Relaxed crystal structures

TlBaCuO2 (Pnma), relaxed in r2SCAN+U:
{"group": "Pnma", "cell": {"a": 8.562, "b": 4.043, "c": 11.938}, "sites": [["Tl", "4c", 0.5997, 0.25, 0.1093], ["Ba", "4c", 0.1453, 0.25, 0.0908], ["Cu", "4c", 0.9058, 0.75, 0.2578], ["O", "4c", 0.9469, 0.75, 0.11], ["O", "4c", 0.3692, 0.75, 0.0898]]}

TlCuO (P21/c), relaxed in r2SCAN+U:
{"group": "P2_1/n", "cell": {"a": 8.816, "b": 8.643, "c": 6.014, "beta": 96.54}, "sites": [["Tl", "4e", 0.2914, -0.0085, 0.4965], ["Tl", "4e", 1.0015, 0.2807, 0.5318], ["Cu", "4e", 0.1216, 0.1655, 0.0807], ["Cu", "4e", 0.1728, 0.8783, -0.0222], ["O", "4e", 0.2938, 0.0426, 0.0867], ["O", "4e", 0.9517, 0.2862, 0.1172]]}

TlCuO (P212121), relaxed in r2SCAN+U:
{"group": "P2_12_12_1", "cell": {"a": 5.868, "b": 8.164, "c": 5.014}, "sites": [["Tl", "4a", 0.2542, 0.3431, 0.7457], ["Cu", "4a", 0.271, 0.0142, 0.1367], ["O", "4a", 0.1503, 0.1478, 0.3956]]}
